Relaxed structures: I4/mcm CuAl2(110) on Fm-3m ZrO2(111)

4 cells of CuAl2(110) on 7 of ZrO2(111), with [1-11] along [2-31]; the film is strained by −0.8% and −2.8% in the plane and +1.5% along its normal. The learned potential PET-MAD placed the film on the substrate, for up to three pairs of terminations. DFT then relaxed up to 6 Å on each side of the interface, with the rest of the substrate held and the rest of the film rigid, and the same atoms of each slab alone.

The interface (48 Al, 24 Cu, 98 O and 49 Zr atoms), relaxed in r2SCAN+rVV10:
219
Lattice="-1.7963 9.3339 0 -7.1852 -6.2226 0 0 0 46.08" pbc="T T F"
O -7.182 -4.148 6.676
O -5.386 -1.037 6.676
O -1.793 -1.037 6.676
O -7.182 2.074 6.676
O -3.59 2.074 6.676
O -5.386 5.186 6.676
O -1.793 5.186 6.676
Zr -5.391 -3.12 7.47
Zr -7.187 -0.008 7.47
Zr -3.594 -0.008 7.47
Zr -5.391 3.103 7.47
Zr -1.798 3.103 7.47
Zr -3.594 6.214 7.47
Zr -1.798 9.326 7.47
O -7.183 -2.076 8.21
O -3.591 -2.076 8.21
O -5.387 1.035 8.21
O -1.794 1.035 8.21
O -7.183 4.146 8.21
O -3.591 4.146 8.21
O -1.794 7.258 8.21
O -5.388 -3.113 9.618
O -7.184 -0.002 9.618
O -3.592 -0.002 9.618
O -5.388 3.109 9.618
O -1.796 3.109 9.618
O -3.592 6.221 9.618
O -1.796 9.332 9.618
Zr -7.19 -2.076 10.364
Zr -3.597 -2.076 10.364
Zr -5.393 1.035 10.364
Zr -1.801 1.035 10.364
Zr -7.19 4.146 10.364
Zr -3.597 4.146 10.364
Zr -1.801 7.257 10.364
O -7.184 -4.15 11.092
O -5.388 -1.039 11.092
O -1.796 -1.039 11.092
O -7.184 2.073 11.092
O -3.592 2.072 11.092
O -5.388 5.184 11.092
O -1.796 5.184 11.092
O -7.185 -2.074 12.562
O -3.593 -2.074 12.562
O -5.389 1.037 12.562
O -1.796 1.037 12.562
O -7.185 4.148 12.562
O -3.593 4.148 12.562
O -1.796 7.26 12.562
Zr -7.185 -4.148 13.296
Zr -5.389 -1.037 13.296
Zr -1.796 -1.037 13.296
Zr -7.185 2.074 13.296
Zr -3.593 2.074 13.296
Zr -5.389 5.186 13.296
Zr -1.796 5.186 13.296
O -5.389 -3.111 14.029
O -7.185 0 14.029
O -3.593 0 14.029
O 0 0 14.029
O -5.389 3.111 14.029
O -1.796 3.111 14.029
O -3.593 6.223 14.029
O -7.185 -4.148 15.496
O -5.389 -1.037 15.496
O -1.796 -1.037 15.496
O -7.185 2.074 15.496
O -3.593 2.074 15.496
O -5.389 5.186 15.496
O -1.796 5.186 15.496
Zr -5.389 -3.111 16.229
Zr -7.185 0 16.229
Zr -3.593 0 16.229
Zr 0 0 16.229
Zr -5.389 3.111 16.229
Zr -1.796 3.111 16.229
Zr -3.593 6.223 16.229
O -7.185 -2.074 16.962
O -3.593 -2.074 16.962
O -5.389 1.037 16.962
O -1.796 1.037 16.962
O -7.185 4.148 16.962
O -3.593 4.148 16.962
O -1.796 7.26 16.962
O -5.389 -3.111 18.429
O -7.185 0 18.429
O -3.593 0 18.429
O 0 0 18.429
O -5.389 3.111 18.429
O -1.796 3.111 18.429
O -3.593 6.223 18.429
Zr -7.185 -2.074 19.162
Zr -3.593 -2.074 19.162
Zr -5.389 1.037 19.162
Zr -1.796 1.037 19.162
Zr -7.185 4.148 19.162
Zr -3.593 4.148 19.162
Zr -1.796 7.26 19.162
O -7.185 -4.148 19.896
O -5.389 -1.037 19.896
O -1.796 -1.037 19.896
O -7.185 2.074 19.896
O -3.593 2.074 19.896
O -5.389 5.186 19.896
O -1.796 5.186 19.896
O -7.209 -2.051 21.34
O -5.381 1.036 21.33
O -7.141 4.165 21.346
O -3.575 -2.109 21.403
O -1.81 1.011 21.361
O -3.571 4.184 21.423
O -1.837 7.251 21.405
Zr -7.175 -4.155 22.058
Zr -5.415 -1.044 22.083
Zr -7.168 2.072 22.069
Zr -3.592 2.067 22.064
Zr -1.807 -1.024 22.159
Zr -5.402 5.177 22.163
Zr -1.772 5.197 22.153
O -7.123 -6.153 22.803
O -5.481 -3.117 22.842
O -7.171 0.032 22.827
O -3.657 -0.029 22.825
O -5.361 3.071 22.82
O -1.71 3.059 22.843
O -3.607 6.256 23.031
O -5.451 -1.082 24.237
O -7.191 2.1 24.194
O -3.516 2.066 24.163
O -1.739 -0.682 24.307
O -5.642 5.067 24.316
O -1.645 5.07 24.316
O -7.18 -4.186 24.611
Zr -5.363 -2.973 25.037
Zr -3.636 0.007 24.979
Zr -8.829 3.03 24.978
Zr -5.341 3.053 25.006
Zr -1.887 3.065 24.984
Zr -7.183 0.036 25.074
Zr -3.568 6.188 25.177
O -3.53 -2.046 25.549
O -5.371 1.024 25.62
O -3.63 4.16 25.611
O -1.815 7.234 25.621
O -6.939 -1.87 26.068
O -7.066 3.618 26.121
O -2.355 1.327 26.159
Al -6.472 -1.646 27.858
Al -2.669 1.504 27.942
Al -7.161 3.189 27.897
Al -3.621 6.223 28.318
Cu -4.133 -2.332 28.569
Cu -6.774 0.762 28.551
Cu -3.162 3.838 28.649
Cu -5.885 -3.874 28.695
Cu -2.271 -0.782 28.733
Cu -0.435 0.745 28.695
Cu -4.963 2.32 28.661
Cu -1.383 5.436 28.716
Al -4.559 -0.028 29.288
Al -0.943 3.08 29.425
Al -5.458 4.632 29.445
Al -1.744 7.808 29.404
Al -6.25 -5.225 30.81
Al -5.458 -2.574 30.803
Al -2.738 -2.109 30.789
Al -7.194 -0.542 30.783
Al -1.827 0.533 30.805
Al -6.327 2.05 30.769
Al -3.599 2.544 30.798
Al -2.753 5.178 30.81
Al -4.512 -0.02 32.077
Al -0.923 3.093 32.137
Al -5.423 4.645 32.139
Al -1.802 7.764 32.129
Cu -5.865 -3.906 32.949
Cu -4.067 -2.344 32.934
Cu -2.265 -0.799 32.928
Cu -6.751 0.755 32.936
Cu -0.473 0.76 32.949
Cu -4.96 2.301 32.95
Cu -3.174 3.871 32.931
Cu -1.371 5.428 32.942
Al -6.309 -1.575 33.738
Al -2.717 1.536 33.738
Al -7.207 3.092 33.738
Al -3.615 6.203 33.738
Al -7.241 -4.135 35.06
Al -4.49 -3.68 35.062
Al -3.648 -1.024 35.06
Al -0.898 -0.569 35.062
Al -8.139 0.532 35.06
Al -5.388 0.987 35.062
Al -4.546 3.643 35.06
Al -1.796 4.098 35.062
Al -6.32 -1.574 36.448
Al -2.728 1.537 36.448
Al -7.218 3.093 36.448
Al -3.626 6.204 36.448
Cu -5.868 -3.906 37.185
Cu -4.073 -2.35 37.186
Cu -2.275 -0.795 37.185
Cu -6.766 0.761 37.185
Cu -0.48 0.761 37.186
Cu -4.971 2.317 37.186
Cu -3.174 3.872 37.185
Cu -1.378 5.428 37.186
Al -4.522 -0.018 38.13
Al -0.929 3.093 38.13
Al -5.42 4.649 38.13
Al -1.827 7.76 38.13
Al -6.31 -5.214 39.355
Al -5.431 -2.601 39.355
Al -2.717 -2.103 39.355
Al -7.208 -0.547 39.355
Al -1.838 0.51 39.355
Al -6.329 2.066 39.355
Al -3.615 2.564 39.355
Al -2.736 5.177 39.355

The strained slab of I4/mcm CuAl2(110) alone (48 Al and 24 Cu atoms), relaxed in r2SCAN+rVV10:
72
Lattice="-1.7963 9.3339 0 -7.1852 -6.2226 0 0 0 25.6" pbc="T T F"
Al -6.309 -1.555 7.168
Al -2.716 1.557 7.169
Al -7.207 3.112 7.17
Al -3.615 6.223 7.169
Cu -5.86 -3.888 7.685
Cu -4.064 -2.333 7.694
Cu -2.267 -0.777 7.686
Cu -6.758 0.779 7.685
Cu -0.471 0.779 7.695
Cu -4.962 2.334 7.694
Cu -3.166 3.89 7.686
Cu -1.369 5.446 7.694
Al -4.513 0.001 8.46
Al -0.92 3.112 8.46
Al -5.411 4.668 8.46
Al -1.818 7.779 8.46
Al -6.284 -5.199 9.823
Al -5.434 -2.576 9.823
Al -2.69 -2.089 9.823
Al -7.181 -0.533 9.823
Al -1.843 0.535 9.823
Al -6.333 2.091 9.823
Al -3.589 2.579 9.823
Al -2.74 5.202 9.823
Al -4.511 0.001 11.164
Al -0.919 3.113 11.164
Al -5.41 4.668 11.164
Al -1.817 7.78 11.164
Cu -5.859 -3.887 11.959
Cu -4.062 -2.332 11.961
Cu -2.267 -0.776 11.959
Cu -6.757 0.779 11.959
Cu -0.469 0.779 11.962
Cu -4.96 2.335 11.961
Cu -3.164 3.891 11.959
Cu -1.368 5.446 11.961
Al -6.307 -1.554 12.757
Al -2.714 1.557 12.757
Al -7.205 3.113 12.757
Al -3.612 6.224 12.757
Al -7.238 -4.115 14.079
Al -4.488 -3.659 14.081
Al -3.646 -1.003 14.079
Al -0.895 -0.548 14.081
Al -8.136 0.552 14.079
Al -5.386 1.008 14.081
Al -4.544 3.664 14.079
Al -1.793 4.119 14.081
Al -6.318 -1.553 15.467
Al -2.725 1.558 15.467
Al -7.216 3.114 15.467
Al -3.623 6.225 15.467
Cu -5.865 -3.886 16.204
Cu -4.07 -2.329 16.205
Cu -2.273 -0.774 16.204
Cu -6.764 0.781 16.204
Cu -0.477 0.782 16.205
Cu -4.968 2.338 16.205
Cu -3.171 3.893 16.204
Cu -1.376 5.449 16.205
Al -4.519 0.003 17.15
Al -0.927 3.114 17.15
Al -5.418 4.67 17.15
Al -1.825 7.781 17.15
Al -6.307 -5.194 18.375
Al -5.428 -2.58 18.375
Al -2.714 -2.082 18.375
Al -7.205 -0.527 18.375
Al -1.835 0.531 18.375
Al -6.326 2.087 18.375
Al -3.613 2.584 18.375
Al -2.734 5.198 18.375

The interface (48 Al, 24 Cu, 98 O and 49 Zr atoms), relaxed in r2SCAN+rVV10:
219
Lattice="-1.7963 9.3339 0 -7.1852 -6.2226 0 0 0 46.08" pbc="T T F"
O -7.182 -4.148 6.916
O -5.386 -1.037 6.916
O -1.793 -1.037 6.916
O -7.182 2.074 6.916
O -3.59 2.074 6.916
O -5.386 5.186 6.916
O -1.793 5.186 6.916
Zr -5.391 -3.12 7.71
Zr -7.187 -0.008 7.71
Zr -3.594 -0.008 7.71
Zr -5.391 3.103 7.71
Zr -1.798 3.103 7.71
Zr -3.594 6.214 7.71
Zr -1.798 9.326 7.71
O -7.183 -2.076 8.45
O -3.591 -2.076 8.45
O -5.387 1.035 8.45
O -1.794 1.035 8.45
O -7.183 4.146 8.45
O -3.591 4.146 8.45
O -1.794 7.258 8.45
O -5.388 -3.113 9.858
O -7.184 -0.002 9.858
O -3.592 -0.002 9.858
O -5.388 3.109 9.858
O -1.796 3.109 9.858
O -3.592 6.221 9.858
O -1.796 9.332 9.858
Zr -7.19 -2.076 10.603
Zr -3.597 -2.076 10.603
Zr -5.393 1.035 10.603
Zr -1.801 1.035 10.603
Zr -7.19 4.146 10.603
Zr -3.597 4.146 10.603
Zr -1.801 7.257 10.603
O -7.184 -4.15 11.332
O -5.388 -1.039 11.332
O -1.796 -1.039 11.332
O -7.184 2.073 11.332
O -3.592 2.072 11.332
O -5.388 5.184 11.332
O -1.796 5.184 11.332
O -7.185 -2.074 12.802
O -3.593 -2.074 12.802
O -5.389 1.037 12.802
O -1.796 1.037 12.802
O -7.185 4.148 12.802
O -3.593 4.148 12.802
O -1.796 7.26 12.802
Zr -7.185 -4.148 13.535
Zr -5.389 -1.037 13.535
Zr -1.796 -1.037 13.535
Zr -7.185 2.074 13.535
Zr -3.593 2.074 13.535
Zr -5.389 5.186 13.535
Zr -1.796 5.186 13.535
O -5.389 -3.111 14.269
O -7.185 0 14.269
O -3.593 0 14.269
O 0 0 14.269
O -5.389 3.111 14.269
O -1.796 3.111 14.269
O -3.593 6.223 14.269
O -7.185 -4.148 15.735
O -5.389 -1.037 15.735
O -1.796 -1.037 15.735
O -7.185 2.074 15.735
O -3.593 2.074 15.735
O -5.389 5.186 15.735
O -1.796 5.186 15.735
Zr -5.389 -3.111 16.469
Zr -7.185 0 16.469
Zr -3.593 0 16.469
Zr 0 0 16.469
Zr -5.389 3.111 16.469
Zr -1.796 3.111 16.469
Zr -3.593 6.223 16.469
O -7.185 -2.074 17.202
O -3.593 -2.074 17.202
O -5.389 1.037 17.202
O -1.796 1.037 17.202
O -7.185 4.148 17.202
O -3.593 4.148 17.202
O -1.796 7.26 17.202
O -5.389 -3.111 18.669
O -7.185 0 18.669
O -3.593 0 18.669
O 0 0 18.669
O -5.389 3.111 18.669
O -1.796 3.111 18.669
O -3.593 6.223 18.669
Zr -7.185 -2.074 19.402
Zr -3.593 -2.074 19.402
Zr -5.389 1.037 19.402
Zr -1.796 1.037 19.402
Zr -7.185 4.148 19.402
Zr -3.593 4.148 19.402
Zr -1.796 7.26 19.402
O -7.185 -4.148 20.136
O -5.389 -1.037 20.136
O -1.796 -1.037 20.136
O -7.185 2.074 20.136
O -3.593 2.074 20.136
O -5.389 5.186 20.136
O -1.796 5.186 20.136
O -7.129 -2.117 21.618
O -3.636 -2.04 21.612
O -1.784 1.081 21.561
O -7.209 4.143 21.585
O -3.594 4.132 21.604
O -1.792 7.266 21.578
O -5.37 1.007 21.664
Zr -7.178 -4.162 22.342
Zr -5.403 -1.084 22.329
Zr -1.759 -1.044 22.327
Zr -7.208 2.087 22.289
Zr -3.554 2.105 22.339
Zr -1.857 5.169 22.345
Zr -5.39 5.214 22.382
O -7.264 -0.067 23.018
O -5.43 3.143 23.046
O -3.629 6.263 23.009
O -0.044 -0.004 23.06
O -3.416 0.083 23.12
O -1.779 3.118 23.096
O -5.318 -3.204 23.204
O -5.321 -0.887 24.396
O -7.265 1.998 24.427
O -7.263 -4.219 24.536
O -1.958 5.2 24.51
O -3.617 2.215 24.644
O -1.721 -1.147 24.653
O -5.105 5.105 24.744
Zr -7.197 -0.074 25.094
Zr -3.592 0.024 25.18
Zr -5.566 2.99 25.181
Zr -7.163 -6.168 25.316
Zr -1.699 3.076 25.352
Zr -3.544 6.236 25.397
Zr -5.426 -3.197 25.503
O -7.138 -1.991 25.728
O -7.175 4.061 25.812
O -3.718 -1.867 26.148
O -5.576 1.014 26.091
O -1.889 0.968 26.103
O -1.537 7.092 26.265
O -2.929 4.423 26.737
Al -3.842 -1.166 27.94
Al -1.532 0.391 27.879
Al -5.202 1.178 27.903
Al -4.443 3.814 27.86
Al -7.121 -3.638 28.036
Al -1.663 7.593 28.011
Al -1.817 4.353 28.225
Al -4.499 -3.708 28.354
Al -6.445 -1.184 29.191
Al -3.862 6.611 29.337
Al -7.478 3.505 29.465
Al -2.938 2.001 29.554
Cu -6.965 1.175 29.75
Cu -1.596 5.923 30.041
Cu -4.269 -1.969 30.231
Cu -2.503 -0.373 30.173
Cu -0.712 1.199 30.176
Cu -5.202 2.709 30.179
Cu -3.389 4.308 30.15
Cu -6.095 -3.481 30.302
Al -4.803 0.372 30.956
Al -1.129 3.576 31.028
Al -2.039 8.184 30.981
Al -5.603 5.043 31.06
Al -7.43 -0.09 32.245
Al -2.077 0.969 32.344
Al -6.553 2.496 32.291
Al -3.793 2.982 32.326
Al -2.959 5.631 32.306
Al -6.49 -4.819 32.367
Al -5.705 -2.11 32.361
Al -2.907 -1.703 32.351
Al -4.742 0.424 33.663
Al -1.15 3.535 33.663
Al -5.641 5.091 33.663
Al -2.048 8.202 33.663
Cu -6.09 -3.464 34.469
Cu -4.293 -1.909 34.468
Cu -2.497 -0.353 34.469
Cu -6.988 1.203 34.469
Cu -0.701 1.203 34.468
Cu -5.191 2.758 34.468
Cu -3.395 4.314 34.469
Cu -1.599 5.87 34.468
Al -6.538 -1.131 35.257
Al -2.945 1.98 35.257
Al -7.436 3.536 35.257
Al -3.844 6.647 35.257
Al -7.455 -3.708 36.59
Al -4.731 -3.224 36.591
Al -3.862 -0.597 36.59
Al -1.138 -0.113 36.591
Al -8.353 0.959 36.59
Al -5.629 1.443 36.591
Al -4.761 4.07 36.59
Al -2.037 4.554 36.591
Al -6.543 -1.135 37.969
Al -2.95 1.977 37.969
Al -7.441 3.532 37.969
Al -3.848 6.644 37.969
Cu -6.094 -3.468 38.718
Cu -4.297 -1.912 38.719
Cu -2.501 -0.357 38.718
Cu -6.992 1.199 38.718
Cu -0.704 1.199 38.719
Cu -5.195 2.755 38.719
Cu -3.4 4.31 38.718
Cu -1.602 5.866 38.719
Al -4.747 0.422 39.202
Al -1.155 3.533 39.202
Al -5.645 5.089 39.202
Al -2.053 8.2 39.202

The strained slab of I4/mcm CuAl2(110) alone (48 Al and 24 Cu atoms), relaxed in r2SCAN+rVV10:
72
Lattice="-1.7963 9.3339 0 -7.1852 -6.2226 0 0 0 25.6" pbc="T T F"
Al -7.453 -3.723 7.235
Al -4.718 -3.227 7.234
Al -3.861 -0.612 7.234
Al -1.125 -0.116 7.234
Al -8.351 0.944 7.234
Al -5.617 1.44 7.234
Al -4.759 4.055 7.235
Al -2.024 4.551 7.234
Al -6.535 -1.142 8.44
Al -2.942 1.969 8.437
Al -7.433 3.525 8.437
Al -3.84 6.637 8.438
Cu -6.086 -3.475 9.392
Cu -4.289 -1.92 9.402
Cu -2.493 -0.363 9.392
Cu -6.984 1.192 9.393
Cu -0.696 1.192 9.403
Cu -5.187 2.747 9.402
Cu -3.391 4.303 9.392
Cu -1.595 5.859 9.402
Al -4.738 0.414 10.104
Al -1.146 3.525 10.104
Al -5.637 5.081 10.104
Al -2.044 8.192 10.104
Al -6.501 -4.804 11.525
Al -5.663 -2.147 11.526
Al -2.909 -1.693 11.524
Al -7.399 -0.137 11.525
Al -2.07 0.964 11.526
Al -6.561 2.52 11.527
Al -3.807 2.974 11.525
Al -2.969 5.631 11.526
Al -4.732 0.413 12.839
Al -1.139 3.524 12.839
Al -5.63 5.08 12.839
Al -2.037 8.191 12.839
Cu -6.079 -3.475 13.645
Cu -4.282 -1.92 13.644
Cu -2.486 -0.364 13.645
Cu -6.977 1.192 13.645
Cu -0.69 1.192 13.644
Cu -5.181 2.747 13.644
Cu -3.384 4.303 13.645
Cu -1.588 5.858 13.644
Al -6.527 -1.142 14.433
Al -2.935 1.969 14.433
Al -7.425 3.525 14.433
Al -3.833 6.636 14.433
Al -7.444 -3.719 15.767
Al -4.72 -3.235 15.767
Al -3.852 -0.608 15.767
Al -1.128 -0.124 15.767
Al -8.343 0.948 15.767
Al -5.618 1.432 15.767
Al -4.75 4.059 15.767
Al -2.026 4.543 15.767
Al -6.532 -1.146 17.145
Al -2.939 1.966 17.145
Al -7.43 3.521 17.145
Al -3.838 6.633 17.145
Cu -6.083 -3.479 17.894
Cu -4.286 -1.923 17.895
Cu -2.491 -0.368 17.894
Cu -6.981 1.188 17.894
Cu -0.694 1.188 17.895
Cu -5.184 2.744 17.895
Cu -3.389 4.299 17.894
Cu -1.592 5.855 17.895
Al -4.737 0.41 18.378
Al -1.144 3.522 18.378
Al -5.635 5.077 18.378
Al -2.042 8.189 18.378
